Relaxed point defects in GaGeSe (R-3m)

Each is one defect in a periodic cell, named by the atoms that it adds and removes. Nearby atoms may have rearranged, and its site needn't be the most stable one. Unless it was free, the lattice is the bulk crystal's, which may come from another functional.

One Ga vacancy (Ga15Ge16Se16, charge +1), loosely relaxed in r2SCAN+rVV10:
47
Lattice="1.9326 -10.0422 0 -9.6631 -3.3474 0 0 -4.4632 -11.1631" pbc="T T T"
Ge -7.85 -13.318 -10.888
Ge -1.821 -9.933 -10.884
Ge -0.037 -6.842 -10.896
Ge 0.022 -13.398 -10.679
Ge -5.777 -10.062 -10.681
Ge -3.883 -6.689 -10.692
Ge -5.768 -16.746 -10.612
Ge -3.849 -13.407 -10.598
Ga -7.822 -13.362 -8.409
Ga -1.875 -10.018 -8.39
Ga -0.008 -6.778 -8.396
Ga -0.022 -13.444 -8.25
Ga -5.797 -10.021 -8.25
Ga -3.862 -13.418 -8.189
Ga -7.726 -6.714 -8.2
Ga -3.888 -6.707 -8.248
Se -5.894 -14.475 -7.234
Se -7.75 -11.182 -7.232
Se -0.001 -11.17 -7.238
Se -3.804 -11.125 -7.245
Se -1.909 -7.833 -7.218
Se -0.006 -4.566 -7.231
Se -5.798 -7.82 -7.092
Se -3.865 -4.501 -7.102
Se -7.765 -13.355 -3.964
Se -3.918 -13.359 -4.011
Se -5.836 -10.004 -3.96
Se -1.967 -9.969 -4.015
Se -3.888 -6.657 -3.962
Se -1.863 -3.363 -3.805
Se -7.965 -6.809 -3.452
Se 0.002 -6.416 -3.445
Ga -0.063 -11.171 -2.95
Ga -3.886 -11.12 -2.919
Ga -1.954 -7.786 -2.851
Ga -7.746 -4.428 -2.865
Ga -3.86 -4.374 -2.95
Ga -7.727 -11.165 -2.824
Ga -5.782 -7.777 -2.834
Ge 0.194 -4.57 -1.367
Ge -3.841 -11.161 -0.47
Ge -3.845 -4.447 -0.512
Ge -1.937 -1.138 -0.51
Ge -7.653 -11.194 -0.394
Ge -5.724 -7.855 -0.405
Ge -1.909 -7.84 -0.428
Ge -7.684 -4.469 -0.44

One Ga vacancy (Ga15Ge16Se16, charge -1), loosely relaxed in r2SCAN+rVV10:
47
Lattice="1.9326 -10.0422 0 -9.6631 -3.3474 0 0 -4.4632 -11.1631" pbc="T T T"
Ge -0.008 -6.906 -11.1
Ge -5.779 -10.057 -10.771
Ge -5.748 -16.887 -10.67
Ge -3.951 -13.505 -10.658
Ge -7.674 -13.428 -10.726
Ge 0.021 -13.438 -10.705
Ge -1.994 -10.133 -10.733
Ge -3.843 -6.711 -10.75
Ga 0.004 -6.877 -8.587
Ga -0.007 -13.487 -8.291
Ga -7.741 -13.438 -8.301
Ga -5.797 -10.075 -8.34
Ga -1.928 -10.096 -8.31
Ga -7.702 -6.804 -8.254
Ga -3.863 -6.749 -8.316
Ga -3.916 -13.487 -8.239
Se -7.758 -11.19 -7.264
Se -1.876 -7.857 -7.265
Se 0.003 -4.681 -7.333
Se -5.857 -14.603 -7.153
Se -3.871 -11.21 -7.217
Se 0.004 -11.223 -7.212
Se -3.874 -4.541 -7.168
Se -5.75 -7.887 -7.149
Se -3.848 -13.206 -4.019
Se -1.963 -9.794 -3.957
Se -7.707 -6.553 -3.962
Se -1.93 -3.197 -3.979
Se -7.791 -13.191 -3.93
Se -5.859 -9.917 -3.93
Se -3.803 -6.56 -3.94
Ga -0.07 -11.092 -2.967
Se -0.004 -6.086 -3.003
Ga -7.683 -4.371 -2.996
Ga -3.793 -4.266 -2.954
Ga -3.88 -11.011 -2.893
Ga -5.836 -7.611 -2.928
Ga -7.72 -11.028 -2.699
Ga -1.967 -7.642 -2.699
Ge -0.014 -4.828 -0.648
Ge -7.717 -4.534 -0.565
Ge -3.888 -11.23 -0.455
Ge -5.771 -7.82 -0.485
Ge -3.862 -4.46 -0.509
Ge -1.942 -1.126 -0.535
Ge -7.642 -11.229 -0.302
Ge -2.014 -7.935 -0.319

One Ga vacancy (Ga15Ge16Se16, charge -3), loosely relaxed in r2SCAN+rVV10:
47
Lattice="1.9326 -10.0422 0 -9.6631 -3.3474 0 0 -4.4632 -11.1631" pbc="T T T"
Ge -7.871 -13.308 -10.8
Ge -1.789 -9.974 -10.82
Ge 0.015 -6.847 -10.802
Ge -5.808 -16.736 -10.686
Ge -3.873 -13.38 -10.702
Ge 0.002 -13.395 -10.715
Ge -5.796 -10.039 -10.728
Ge -3.848 -6.705 -10.728
Ga -7.745 -13.403 -8.369
Ga -1.921 -10.059 -8.388
Ga -0.004 -6.722 -8.367
Ga -3.874 -13.427 -8.282
Ga 0.002 -13.415 -8.287
Ga -5.8 -10.081 -8.305
Ga -7.73 -6.719 -8.26
Ga -3.862 -6.734 -8.299
Se -5.808 -14.524 -7.174
Se -7.732 -11.183 -7.2
Se -3.851 -11.189 -7.203
Se 0.001 -11.177 -7.204
Se -5.785 -7.853 -7.167
Se -1.921 -7.849 -7.202
Se -3.865 -4.506 -7.171
Se 0.007 -4.497 -7.174
Se -7.738 -13.404 -3.903
Se -3.893 -13.322 -3.914
Se -5.831 -9.993 -3.888
Se -1.982 -10.009 -3.921
Se -0.004 -6.69 -3.877
Se -7.703 -6.646 -3.899
Se -3.823 -6.649 -3.904
Se -1.971 -3.297 -3.932
Ga -0.04 -11.209 -2.87
Ga -7.82 -11.147 -2.854
Ga -1.856 -7.772 -2.852
Ga -5.827 -7.691 -2.858
Ga -7.712 -4.508 -2.857
Ga -3.813 -4.368 -2.872
Ga -3.89 -11.112 -2.834
Ge 0.009 -4.454 -0.998
Ge -3.869 -11.157 -0.401
Ge -7.728 -11.126 -0.412
Ge -5.826 -7.823 -0.42
Ge -1.94 -7.792 -0.416
Ge -7.755 -4.458 -0.418
Ge -3.843 -4.485 -0.43
Ge -1.899 -1.121 -0.425

One Ga vacancy (Ga15Ge16Se16, charge -2, atomic moments summing to 0.6 μB), relaxed in r2SCAN+rVV10:
47
Lattice="1.9326 -10.0422 0 -9.6631 -3.3474 0 0 -4.4632 -11.1631" pbc="T T T"
Ge -7.749 -13.383 -10.778
Ge -1.918 -10.046 -10.801
Ge -0.006 -6.763 -10.844
Ge -5.79 -16.775 -10.684
Ge -3.871 -13.41 -10.69
Ge 0.006 -13.394 -10.72
Ge -5.8 -10.05 -10.731
Ge -3.853 -6.709 -10.732
Ga -1.935 -10.059 -8.368
Ga -0.008 -6.74 -8.396
Ga -7.731 -13.408 -8.347
Ga -3.873 -13.432 -8.272
Ga 0.007 -13.438 -8.299
Ga -5.798 -10.063 -8.307
Ga -7.721 -6.737 -8.262
Ga -3.87 -6.727 -8.305
Se -5.809 -14.539 -7.176
Se -7.747 -11.181 -7.23
Se -3.861 -11.187 -7.203
Se -0.003 -11.175 -7.246
Se -5.777 -7.851 -7.157
Se -1.917 -7.845 -7.23
Se -3.86 -4.504 -7.172
Se 0.007 -4.523 -7.195
Se -7.748 -13.372 -3.922
Se -3.893 -13.3 -3.945
Se -5.831 -9.983 -3.899
Se -1.981 -9.972 -3.945
Se -7.724 -6.654 -3.871
Se -3.82 -6.636 -3.917
Se -1.931 -3.305 -3.918
Se 0.01 -6.535 -3.672
Ga -0.05 -11.199 -2.918
Ga -3.889 -11.094 -2.855
Ga -1.867 -7.751 -2.858
Ga -5.826 -7.68 -2.878
Ga -7.705 -4.491 -2.901
Ga -3.811 -4.344 -2.918
Ga -7.802 -11.14 -2.848
Ge 0 -4.515 -0.651
Ge -7.732 -4.469 -0.463
Ge -3.879 -4.467 -0.477
Ge -1.94 -1.106 -0.475
Ge -7.701 -11.176 -0.417
Ge -3.875 -11.171 -0.415
Ge -5.784 -7.819 -0.443
Ge -1.954 -7.839 -0.431

One Ge vacancy (Ga16Ge15Se16, charge +2), loosely relaxed in r2SCAN+rVV10:
47
Lattice="1.9326 -10.0422 0 -9.6631 -3.3474 0 0 -4.4632 -11.1631" pbc="T T T"
Ge -8.678 -12.842 -11.152
Ge -5.88 -16.614 -10.715
Ge -0.019 -13.461 -10.698
Ge -4 -13.374 -10.717
Ge -1.719 -10.112 -10.685
Ge -5.747 -9.994 -10.679
Ge 0.169 -6.86 -10.686
Ge -3.849 -6.705 -10.683
Ga -7.929 -13.291 -8.569
Ga -3.898 -13.373 -8.294
Ga -0.056 -13.43 -8.266
Ga -7.795 -6.694 -8.292
Ga -5.81 -10.008 -8.246
Ga -1.942 -10.046 -8.238
Ga -3.913 -6.692 -8.249
Ga -0.028 -6.713 -8.239
Se -5.975 -14.412 -7.426
Se 0.021 -11.162 -7.251
Se -7.745 -11.199 -7.234
Se -3.873 -11.155 -7.176
Se -5.862 -7.78 -7.154
Se -1.965 -7.816 -7.163
Se -3.927 -4.462 -7.157
Se -0.038 -4.487 -7.179
Se -7.652 -13.394 -3.969
Se -3.759 -13.42 -3.983
Se -5.73 -10.055 -3.99
Se -1.831 -10.092 -3.997
Se -3.805 -6.726 -3.98
Se -7.708 -6.72 -3.9
Se 0.066 -6.671 -3.92
Se -1.712 -3.461 -3.732
Ga -7.658 -11.167 -2.91
Ga -3.783 -11.181 -2.905
Ga 0.099 -11.181 -2.86
Ga -1.866 -7.865 -2.907
Ga -5.737 -7.826 -2.912
Ga -7.636 -4.454 -2.881
Ga -3.78 -4.512 -2.857
Ga 0.236 -4.581 -2.589
Ge -3.835 -11.169 -0.47
Ge -7.852 -11.022 -0.463
Ge -1.939 -7.879 -0.475
Ge -5.962 -7.765 -0.466
Ge -7.671 -4.416 -0.451
Ge -3.682 -4.502 -0.434
Ge -1.801 -1.262 -0.435

One Ge vacancy (Ga16Ge15Se16, charge -2), loosely relaxed in r2SCAN+rVV10:
47
Lattice="1.9326 -10.0422 0 -9.6631 -3.3474 0 0 -4.4632 -11.1631" pbc="T T T"
Ge -8.185 -13.166 -10.961
Ge -0.176 -7.189 -10.873
Ge -5.852 -16.805 -10.737
Ge 0.023 -13.385 -10.729
Ge -3.872 -13.316 -10.737
Ge -5.778 -10.07 -10.747
Ge -1.599 -9.7 -10.726
Ge -3.89 -6.679 -10.739
Ga -7.748 -13.455 -8.512
Ga -0.044 -6.808 -8.403
Ga -3.865 -13.436 -8.306
Ga -0.007 -13.409 -8.295
Ga -5.828 -10.1 -8.317
Ga -1.92 -10.044 -8.305
Ga -7.728 -6.755 -8.304
Ga -3.864 -6.743 -8.301
Se -0.002 -4.554 -7.259
Se -5.792 -14.564 -7.24
Se -7.743 -11.225 -7.249
Se -3.869 -11.2 -7.221
Se 0.012 -11.202 -7.189
Se -5.793 -7.872 -7.198
Se -3.864 -4.511 -7.194
Se -1.957 -7.835 -7.131
Se -7.725 -13.377 -3.961
Se -5.789 -10.006 -3.969
Se -7.655 -6.642 -4.017
Se -3.863 -13.338 -3.929
Se -1.937 -9.965 -3.932
Se -3.825 -6.63 -3.94
Se 0.044 -6.627 -3.897
Se -1.9 -3.309 -3.942
Ga -0.006 -11.162 -2.879
Ga -7.733 -11.148 -2.852
Ga -3.864 -11.105 -2.865
Ga -5.781 -7.743 -2.867
Ga -1.861 -7.718 -2.854
Ga -7.717 -4.49 -2.883
Ga -3.802 -4.381 -2.859
Ga 0.162 -4.362 -2.329
Ge -3.882 -11.15 -0.436
Ge -7.717 -11.072 -0.411
Ge -5.903 -7.865 -0.425
Ge -1.847 -7.636 -0.412
Ge -7.825 -4.639 -0.442
Ge -3.782 -4.467 -0.42
Ge -1.912 -1.149 -0.443

One Ge vacancy (Ga16Ge15Se16, charge -4), relaxed in r2SCAN+rVV10:
47
Lattice="1.9326 -10.0422 0 -9.6631 -3.3474 0 0 -4.4632 -11.1631" pbc="T T T"
Ge -7.925 -13.273 -10.892
Ge -1.752 -9.94 -10.912
Ge 0.002 -6.899 -10.906
Ge 0.003 -13.373 -10.766
Ge -5.8 -10.045 -10.78
Ge -3.839 -6.705 -10.782
Ge -5.802 -16.739 -10.73
Ge -3.863 -13.383 -10.737
Ga -7.705 -13.434 -8.473
Ga -1.959 -10.085 -8.493
Ga -0.016 -6.686 -8.482
Ga -5.807 -10.113 -8.36
Ga -3.853 -6.747 -8.356
Ga -3.875 -13.441 -8.309
Ga 0.026 -13.39 -8.336
Ga -7.729 -6.708 -8.299
Se -7.768 -11.194 -7.314
Se -0.01 -11.145 -7.301
Se -1.911 -7.861 -7.305
Se -5.753 -14.561 -7.176
Se -3.911 -11.232 -7.216
Se -5.776 -7.874 -7.236
Se -3.837 -4.508 -7.236
Se 0.015 -4.437 -7.196
Se -3.902 -13.315 -3.95
Se -1.986 -10.002 -3.956
Se 0.014 -6.746 -3.966
Se -7.65 -6.631 -3.963
Se -1.961 -3.296 -3.952
Se -7.722 -13.421 -3.935
Se -5.831 -9.992 -3.922
Se -3.803 -6.642 -3.935
Ga -7.81 -11.158 -2.873
Ga -0.041 -11.203 -2.893
Ga -3.888 -11.109 -2.871
Ga -1.844 -7.764 -2.873
Ga -5.812 -7.69 -2.87
Ga -7.705 -4.513 -2.87
Ga -3.817 -4.357 -2.902
Ga 0.003 -4.458 -1.207
Ge -3.84 -4.495 -0.465
Ge -1.886 -1.105 -0.454
Ge -3.866 -11.155 -0.439
Ge -7.715 -11.102 -0.436
Ge -5.833 -7.843 -0.438
Ge -1.946 -7.767 -0.438
Ge -7.774 -4.467 -0.433

One Ge vacancy (Ga16Ge15Se16, charge +1, atomic moments summing to 0.6 μB), relaxed in r2SCAN+rVV10:
47
Lattice="1.9326 -10.0422 0 -9.6631 -3.3474 0 0 -4.4632 -11.1631" pbc="T T T"
Ge -5.887 -16.625 -10.722
Ge -3.998 -13.369 -10.726
Ge -0.011 -13.447 -10.699
Ge -1.705 -10.092 -10.671
Ge -5.749 -10.009 -10.686
Ge 0.16 -6.874 -10.671
Ge -3.845 -6.706 -10.692
Ga -7.962 -13.278 -8.584
Ga -3.925 -13.378 -8.298
Ga -0.055 -13.402 -8.263
Ga -5.834 -10.025 -8.251
Ga -7.803 -6.686 -8.294
Ga -3.896 -6.7 -8.257
Ga -1.953 -10.068 -8.231
Ga -0.014 -6.696 -8.231
Se -5.984 -14.419 -7.412
Se -7.749 -11.19 -7.198
Se -3.897 -11.165 -7.168
Se 0.004 -11.167 -7.203
Se -5.855 -7.782 -7.178
Se -1.955 -7.823 -7.162
Se -3.932 -4.463 -7.178
Se -0.044 -4.468 -7.165
Se -7.652 -13.408 -3.985
Se -3.758 -13.413 -3.968
Se -5.724 -10.056 -3.996
Se -1.83 -10.087 -3.972
Se -3.792 -6.714 -3.991
Se 0.068 -6.688 -3.952
Se -7.681 -6.707 -3.943
Se -1.707 -3.463 -3.741
Ga -7.662 -11.179 -2.92
Ga -3.787 -11.174 -2.893
Ga 0.11 -11.197 -2.856
Ga -5.726 -7.817 -2.919
Ga -1.855 -7.843 -2.902
Ga -7.641 -4.469 -2.886
Ga -3.767 -4.506 -2.854
Ga 0.277 -4.595 -2.573
Ge -3.841 -11.17 -0.458
Ge -7.844 -11.006 -0.48
Ge -1.937 -7.865 -0.466
Ge -5.978 -7.783 -0.48
Ge -3.686 -4.508 -0.425
Ge -7.678 -4.428 -0.45
Ge -1.797 -1.251 -0.427
Ge -8.678 -8.379 0.001

One Ge vacancy (Ga16Ge15Se16, charge -1, atomic moments summing to 0.7 μB), loosely relaxed in r2SCAN+rVV10:
47
Lattice="1.9326 -10.0422 0 -9.6631 -3.3474 0 0 -4.4632 -11.1631" pbc="T T T"
Ge -8.12 -13.211 -11.025
Ge -0.187 -7.163 -10.955
Ge -5.837 -16.809 -10.733
Ge 0.023 -13.383 -10.734
Ge -3.852 -13.34 -10.728
Ge -5.796 -10.083 -10.739
Ge -1.676 -9.742 -10.743
Ge -3.903 -6.678 -10.74
Ga -7.79 -13.41 -8.544
Ga -0.035 -6.805 -8.462
Ga -3.865 -13.434 -8.308
Ga -0.007 -13.423 -8.309
Ga -5.816 -10.081 -8.31
Ga -1.929 -10.049 -8.313
Ga -7.731 -6.747 -8.315
Ga -3.872 -6.728 -8.302
Se -5.848 -14.527 -7.303
Se -7.76 -11.221 -7.283
Se -0.001 -4.566 -7.288
Se -3.866 -11.196 -7.221
Se 0.022 -11.189 -7.236
Se -5.8 -7.851 -7.186
Se -1.936 -7.829 -7.184
Se -3.867 -4.499 -7.184
Se -7.726 -13.376 -3.969
Se -3.842 -13.349 -3.957
Se -1.93 -9.966 -3.961
Se -3.814 -6.635 -3.959
Se -5.799 -10 -3.948
Se -7.716 -6.687 -3.884
Se 0.052 -6.552 -3.791
Se -1.823 -3.35 -3.809
Ga -3.861 -11.112 -2.882
Ga -0.012 -11.13 -2.863
Ga -7.706 -4.452 -2.87
Ga -7.72 -11.167 -2.826
Ga -5.736 -7.748 -2.839
Ga -1.874 -7.735 -2.841
Ga -3.816 -4.402 -2.843
Ga 0.185 -4.378 -2.288
Ge -3.886 -11.155 -0.45
Ge -7.701 -11.107 -0.401
Ge -5.855 -7.872 -0.41
Ge -1.856 -7.66 -0.41
Ge -7.81 -4.613 -0.444
Ge -3.826 -4.462 -0.412
Ge -1.939 -1.13 -0.438

One Ge vacancy (Ga16Ge15Se16, charge -3, atomic moments summing to 0.6 μB), relaxed in r2SCAN+rVV10:
47
Lattice="1.9326 -10.0422 0 -9.6631 -3.3474 0 0 -4.4632 -11.1631" pbc="T T T"
Ge -8.187 -13.143 -10.969
Ge -0.059 -7.141 -10.918
Ge -5.78 -10.055 -10.775
Ge -1.585 -9.798 -10.832
Ge -3.858 -6.696 -10.757
Ge -5.839 -16.763 -10.736
Ge 0.018 -13.391 -10.749
Ge -3.881 -13.346 -10.739
Ga -7.753 -13.442 -8.521
Ga -0.022 -6.747 -8.464
Ga -1.943 -10.072 -8.41
Ga -3.879 -13.446 -8.312
Ga 0.007 -13.397 -8.317
Ga -5.829 -10.11 -8.345
Ga -7.731 -6.732 -8.308
Ga -3.861 -6.741 -8.322
Se -7.749 -11.205 -7.266
Se -5.796 -14.555 -7.216
Se -3.881 -11.211 -7.233
Se -0.008 -11.193 -7.219
Se -5.793 -7.871 -7.218
Se -1.941 -7.847 -7.215
Se -3.857 -4.504 -7.209
Se 0.004 -4.51 -7.235
Se -7.675 -6.644 -3.961
Se -7.722 -13.393 -3.941
Se -3.863 -13.329 -3.941
Se -5.811 -9.998 -3.918
Se -1.949 -9.985 -3.936
Se 0.029 -6.665 -3.887
Se -3.811 -6.639 -3.928
Se -1.919 -3.303 -3.919
Ga -7.7 -4.479 -2.857
Ga -7.759 -11.167 -2.816
Ga -0.015 -11.165 -2.845
Ga -3.869 -11.108 -2.849
Ga -1.862 -7.752 -2.826
Ga -5.779 -7.718 -2.835
Ga -3.813 -4.38 -2.841
Ga 0.119 -4.405 -2.209
Ge -3.874 -11.154 -0.418
Ge -7.728 -11.045 -0.383
Ge -5.907 -7.864 -0.402
Ge -1.899 -7.699 -0.394
Ge -7.804 -4.55 -0.424
Ge -3.778 -4.493 -0.407
Ge -1.868 -1.149 -0.41

One Se vacancy (Ga16Ge16Se15, charge +2), relaxed in r2SCAN+rVV10:
47
Lattice="1.9326 -10.0422 0 -9.6631 -3.3474 0 0 -4.4632 -11.1631" pbc="T T T"
Ge -5.806 -16.754 -10.81
Ge 0.021 -13.405 -10.826
Ge 0.006 -6.642 -10.785
Ge -7.712 -13.386 -10.709
Ge -3.874 -13.389 -10.691
Ge -5.779 -10.055 -10.71
Ge -1.949 -10.037 -10.684
Ge -3.865 -6.709 -10.713
Ga -0.371 -13.221 -8.451
Ga 0.012 -7.118 -8.418
Ga -7.347 -6.545 -8.44
Ga -7.721 -13.494 -8.29
Ga -3.904 -13.383 -8.252
Ga -5.806 -10.081 -8.287
Ga -3.811 -6.712 -8.286
Ga -2.004 -10.087 -8.25
Se -7.73 -11.238 -7.156
Se -0.017 -11.211 -7.152
Se -5.8 -14.591 -7.122
Se -3.902 -11.19 -7.11
Se -5.762 -7.841 -7.147
Se -1.908 -7.844 -7.121
Se -3.87 -4.489 -7.141
Se -7.734 -13.352 -3.98
Se -3.865 -13.353 -3.965
Se -5.797 -10.006 -3.973
Se -1.937 -9.994 -3.96
Se -7.741 -6.68 -3.962
Se -3.874 -6.653 -3.96
Se -1.919 -3.336 -3.97
Se -0.013 -6.636 -3.931
Ga -7.725 -11.12 -2.897
Ga -3.861 -11.125 -2.879
Ga 0.004 -11.141 -2.909
Ga -5.796 -7.783 -2.866
Ga -1.942 -7.769 -2.863
Ga -7.731 -4.439 -2.903
Ga -3.86 -4.426 -2.867
Ga 0.006 -4.416 -2.826
Ge -7.724 -11.125 -0.463
Ge -7.687 -4.483 -0.466
Ge -1.963 -1.135 -0.473
Ge -3.843 -11.138 -0.433
Ge -5.793 -7.808 -0.432
Ge -1.962 -7.79 -0.421
Ge -3.866 -4.463 -0.432
Ge -0.005 -4.47 -0.376

One Se vacancy (Ga16Ge16Se15, charge -2), loosely relaxed in r2SCAN+rVV10:
47
Lattice="1.9326 -10.0422 0 -9.6631 -3.3474 0 0 -4.4632 -11.1631" pbc="T T T"
Ge -5.764 -16.74 -10.693
Ge -7.742 -13.401 -10.69
Ge -3.877 -13.379 -10.735
Ge -0.053 -13.394 -10.718
Ge -5.82 -10.035 -10.735
Ge -1.942 -10.016 -10.692
Ge -3.852 -6.682 -10.746
Ge -0.005 -6.534 -10.598
Ga 0.075 -13.816 -8.265
Ga -3.933 -13.538 -8.302
Ga -5.799 -10.172 -8.288
Ga -1.869 -10.068 -8.251
Ga -7.774 -7.174 -8.253
Ga -3.784 -6.805 -8.301
Ga 0.012 -5.608 -8.261
Ga -7.728 -13.449 -8.247
Se -5.848 -14.759 -7.26
Se 0.025 -11.35 -7.279
Se -7.747 -11.182 -7.285
Se -1.774 -7.745 -7.298
Se -3.843 -11.275 -7.226
Se -5.653 -7.958 -7.196
Se -3.974 -4.588 -7.21
Se -7.74 -13.34 -4.014
Se -3.859 -13.347 -4.005
Se -5.821 -10.017 -3.974
Se -1.939 -9.979 -4.028
Se -7.768 -6.689 -3.986
Se -3.896 -6.654 -4.008
Se -1.919 -3.342 -3.999
Se -0.004 -6.607 -3.865
Ga -3.853 -11.114 -2.885
Ga -0.008 -11.128 -2.92
Ga -5.81 -7.785 -2.873
Ga -1.971 -7.77 -2.867
Ga -7.731 -4.434 -2.911
Ga -3.865 -4.434 -2.879
Ga -7.727 -11.15 -2.816
Ga -0.008 -4.37 -2.735
Ge -3.862 -11.142 -0.456
Ge -7.742 -4.434 -0.497
Ge -1.937 -1.095 -0.51
Ge -7.743 -11.179 -0.395
Ge -5.825 -7.808 -0.441
Ge -1.953 -7.772 -0.445
Ge -3.878 -4.456 -0.444
Ge -0.003 -4.346 -0.277

One Se vacancy (Ga16Ge16Se15, charge -4), relaxed in r2SCAN+rVV10:
47
Lattice="1.9326 -10.0422 0 -9.6631 -3.3474 0 0 -4.4632 -11.1631" pbc="T T T"
Ge -3.857 -13.393 -10.776
Ge -1.926 -10.055 -10.758
Ge -5.822 -10.033 -10.751
Ge -3.857 -6.685 -10.752
Ge -7.741 -13.411 -10.742
Ge -5.794 -16.72 -10.624
Ge 0.014 -13.407 -10.614
Ge -0.011 -6.63 -10.498
Ga -3.887 -13.509 -8.333
Ga -7.713 -13.424 -8.284
Ga -5.803 -10.09 -8.299
Ga -1.909 -10.072 -8.317
Ga -3.871 -6.764 -8.295
Ga 0.556 -13.736 -8.095
Ga -8.249 -6.996 -8.116
Ga -0.022 -6.05 -7.891
Se -7.677 -11.224 -7.261
Se -3.843 -11.248 -7.29
Se -0.001 -11.187 -7.289
Se -5.794 -7.879 -7.287
Se -1.972 -7.897 -7.26
Se -3.885 -4.515 -7.316
Se -5.801 -14.555 -7.246
Se -1.893 -10.007 -4.052
Se -7.73 -13.357 -4
Se -3.879 -13.359 -4.003
Se -5.796 -10.009 -4.013
Se -7.752 -6.66 -4.003
Se -3.894 -6.655 -4.035
Se -0.003 -6.625 -3.996
Se -1.931 -3.328 -4.016
Ga -7.727 -11.131 -2.863
Ga -3.825 -11.11 -2.895
Ga 0.012 -11.126 -2.86
Ga -5.807 -7.784 -2.902
Ga -1.936 -7.784 -2.902
Ga -3.873 -4.437 -2.9
Ga -7.744 -4.419 -2.834
Ga -0.001 -4.413 -2.817
Ge -7.738 -11.191 -0.458
Ge -3.892 -11.178 -0.473
Ge -5.812 -7.807 -0.47
Ge -1.883 -7.836 -0.468
Ge -3.871 -4.463 -0.468
Ge -7.788 -4.431 -0.418
Ge 0.001 -4.366 -0.373
Ge -1.901 -1.104 -0.444

One Se vacancy (Ga16Ge16Se15, charge -1, atomic moments summing to 0.6 μB), relaxed in r2SCAN+rVV10:
47
Lattice="1.9326 -10.0422 0 -9.6631 -3.3474 0 0 -4.4632 -11.1631" pbc="T T T"
Ge -5.792 -16.767 -10.726
Ge -7.738 -13.392 -10.704
Ge -3.883 -13.392 -10.713
Ge -0.014 -13.416 -10.714
Ge -5.813 -10.035 -10.741
Ge -1.941 -10.026 -10.697
Ge -3.851 -6.689 -10.739
Ge 0.002 -6.598 -10.667
Ga -3.911 -13.496 -8.279
Ga -7.753 -13.419 -8.266
Ga -5.794 -10.109 -8.299
Ga -1.871 -10.052 -8.261
Ga -7.819 -7.055 -8.276
Ga -3.827 -6.743 -8.296
Ga 0.038 -5.987 -8.253
Ga 0.131 -13.722 -8.249
Se -7.77 -11.113 -7.276
Se -1.803 -7.695 -7.269
Se -5.867 -14.703 -7.24
Se 0.027 -11.298 -7.239
Se -3.852 -11.222 -7.212
Se -5.722 -7.901 -7.192
Se -3.925 -4.545 -7.18
Se -3.858 -13.352 -4.006
Se -7.741 -13.349 -4.016
Se -5.814 -10.026 -3.97
Se -1.951 -9.99 -3.995
Se -7.753 -6.695 -3.998
Se -3.874 -6.668 -3.973
Se -1.919 -3.342 -4.005
Se -0.008 -6.635 -3.89
Ga -3.866 -11.133 -2.87
Ga -0.007 -11.136 -2.922
Ga -5.804 -7.795 -2.871
Ga -7.73 -4.443 -2.931
Ga -3.861 -4.434 -2.88
Ga -7.729 -11.152 -2.839
Ga -1.947 -7.785 -2.837
Ga -0.002 -4.395 -2.788
Ge -7.738 -4.46 -0.514
Ge -1.933 -1.112 -0.506
Ge -7.739 -11.167 -0.413
Ge -3.868 -11.155 -0.428
Ge -5.814 -7.808 -0.438
Ge -1.945 -7.799 -0.401
Ge -3.873 -4.459 -0.443
Ge -0.007 -4.396 -0.338

One Se vacancy (Ga16Ge16Se15, charge -3, atomic moments summing to 0.6 μB), loosely relaxed in r2SCAN+rVV10:
47
Lattice="1.9326 -10.0422 0 -9.6631 -3.3474 0 0 -4.4632 -11.1631" pbc="T T T"
Ge -3.865 -13.38 -10.762
Ge -3.852 -6.684 -10.751
Ge -5.754 -16.71 -10.707
Ge -7.751 -13.408 -10.703
Ge -0.053 -13.395 -10.702
Ge -5.829 -10.039 -10.734
Ge -1.938 -10.031 -10.712
Ge -0.008 -6.517 -10.48
Ga -3.914 -13.55 -8.324
Ga -7.713 -13.46 -8.253
Ga -5.825 -10.176 -8.283
Ga -1.925 -10.102 -8.266
Ga -7.877 -7.105 -8.258
Ga -3.8 -6.821 -8.299
Ga 0.205 -13.762 -8.23
Ga 0.036 -5.645 -8.018
Se -5.819 -14.721 -7.259
Se 0.007 -11.311 -7.288
Se -7.726 -11.24 -7.262
Se -1.859 -7.864 -7.289
Se -3.936 -4.578 -7.258
Se -3.871 -11.306 -7.24
Se -5.703 -7.947 -7.238
Se -1.904 -9.983 -4.07
Se -3.865 -13.358 -4.011
Se -7.733 -13.348 -4.012
Se -5.807 -10.01 -3.993
Se -7.764 -6.671 -3.983
Se -3.908 -6.649 -4.033
Se -1.922 -3.34 -3.998
Se 0.003 -6.583 -3.904
Ga -3.822 -11.106 -2.92
Ga -0.001 -11.126 -2.9
Ga -5.811 -7.783 -2.881
Ga -1.958 -7.764 -2.913
Ga -7.736 -4.423 -2.872
Ga -3.869 -4.437 -2.882
Ga -7.726 -11.139 -2.84
Ga -0.004 -4.361 -2.728
Ge -3.851 -11.142 -0.497
Ge -1.935 -7.782 -0.488
Ge -7.766 -4.428 -0.457
Ge -1.917 -1.103 -0.484
Ge -7.751 -11.185 -0.422
Ge -5.827 -7.812 -0.448
Ge -3.882 -4.464 -0.446
Ge -0.005 -4.312 -0.262
